Relaxed surfaces of GaZn3N3 (R3m)

Miller indices refer to the conventional cell with roughly a = 3.4 Å, c = 25.1 Å. A slab's termination, or an adsorbate's site, needn't be the most stable one. Unless it was free, the lattice is the bulk crystal's, which may come from another functional.

A (0001) slab (2 Ga, 6 N and 6 Zn atoms), relaxed in r2SCAN with the first 6 atoms held:
14
Lattice="3.3122 0 0 -1.6561 2.8684 0 0 0 29.0623" pbc="T T F"
Ga 0 1.912 11.388
N 0 1.912 13.404
Zn 1.656 0.956 13.557
Zn 0 1.912 15.506
N 1.656 0.956 16.395
Zn 0 0 17.41
Zn 0 0 6.983
N 0 1.912 7.724
Zn 1.656 0.956 8.859
N 1.656 0.956 10.806
N 0 0 19.357
Ga 1.656 0.956 19.938
N 1.656 0.956 21.92
Zn 0 0 22.205

A (10-11) slab (4 Ga, 12 N and 12 Zn atoms), relaxed in r2SCAN with the first 14 atoms held:
28
Lattice="3.3122 0 0 -1.6561 8.5889 0 0 0 24.1802" pbc="T T F"
Zn 1.656 7.837 9.821
N 1.656 5.748 10.055
Ga 1.656 3.744 10.279
N 1.656 0.238 10.672
Zn 0 6.006 10.988
N 0 3.318 11.289
Zn 0 1.353 11.509
Zn 0 8.156 12.671
N 0 6.067 12.905
Ga 0 4.064 13.13
N 0 0.557 13.522
Zn 1.656 6.326 13.838
N 1.656 3.637 14.14
Zn 1.656 1.673 14.36
Zn 0 7.512 7.027
N 0 5.479 7.106
Ga 0 3.717 7.66
N 1.656 8.369 7.808
Zn 1.656 5.848 8.095
N 1.656 2.98 8.392
Zn 1.656 0.998 8.606
Zn 1.656 8.456 15.746
N 1.656 6.474 15.865
Ga 1.656 4.243 15.958
N 1.656 1.058 16.316
Zn 0 6.14 16.738
Zn 0 2.082 16.95
N 0 4.039 16.875

A (01-15) slab (5 Ga, 15 N and 15 Zn atoms), relaxed in r2SCAN with the first 12 atoms held:
35
Lattice="3.3122 0 0 1.6561 9.7832 0 0 0 26.3567" pbc="T T F"
Zn 3.312 8.608 11.761
Zn 3.312 0.993 11.879
Zn 1.656 3.122 11.975
Ga 3.312 5.781 12.369
N 1.656 4.846 12.941
N 1.656 1.301 13.148
N 3.312 7.541 13.354
Zn 1.656 7.207 14.263
Zn 3.312 9.374 14.381
Zn 3.312 1.72 14.478
Ga 1.656 4.38 14.872
N 3.312 3.444 15.444
Zn 1.656 5.875 7.567
Zn 1.656 2.475 7.81
N 1.656 7.711 7.943
Ga 3.312 8.719 7.862
N 1.656 0.71 8.257
N 1.656 4.225 8.253
Zn 3.312 0.951 9.459
Zn 3.312 4.244 9.549
Ga 1.656 7.208 10.033
N 3.312 6.217 10.428
N 3.312 2.655 10.735
N 1.656 9.023 10.743
N 1.656 9.762 15.686
N 1.656 6.058 15.889
Zn 3.312 5.631 16.843
Zn 1.656 7.974 16.887
Ga 3.312 2.58 17.115
Zn 1.656 0.274 17.292
N 1.656 2.19 17.916
N 3.312 8.241 17.956
N 3.312 4.945 18.805
Zn 1.656 4.009 18.942
Zn 3.312 6.807 19.084

A (0 1 -1 11) slab (6 Ga, 18 N and 18 Zn atoms), relaxed in r2SCAN with the first 16 atoms held:
42
Lattice="3.3122 0 0 1.6561 13.5453 0 0 0 24.2707" pbc="T T F"
N 3.312 2.357 10.071
Zn 3.312 0.312 10.585
N 3.312 10.306 10.761
Ga 1.656 6.808 11.003
N 3.312 5.727 11.189
Zn 1.656 2.255 11.461
Zn 1.656 9.66 11.482
N 1.656 0.13 11.878
Zn 3.312 11.63 12.393
N 1.656 8.078 12.568
Ga 3.312 4.581 12.81
N 1.656 3.5 12.996
Zn 3.312 0.027 13.269
Zn 3.312 7.432 13.289
N 1.656 11.448 13.686
Zn 1.656 9.403 14.2
N 1.79 1.792 7.05
Zn 2.014 3.765 7.108
Zn 0.119 0.799 7.266
N 3.308 10.178 7.647
N 3.675 4.768 7.746
Ga 1.653 11.063 7.69
Zn 1.146 6.405 8.135
N 1.685 12.733 8.692
Zn 1.65 2.047 8.946
Ga 3.277 8.991 9.184
N 1.615 7.861 9.284
Zn 3.329 11.977 9.618
Zn 3.39 4.369 9.72
N 3.313 5.797 14.312
Ga 1.657 2.415 14.607
N 3.313 1.385 14.686
Zn 1.657 5.556 15.347
Zn 3.313 11.267 15.341
N 3.312 9.273 15.502
Ga 3.313 0.019 16.066
N 1.657 3.6 16.189
Zn 1.656 8.465 16.409
N 3.312 12.839 16.442
Zn 3.313 3.48 16.828
N 1.656 6.712 17.209
Zn 3.313 6.501 17.791
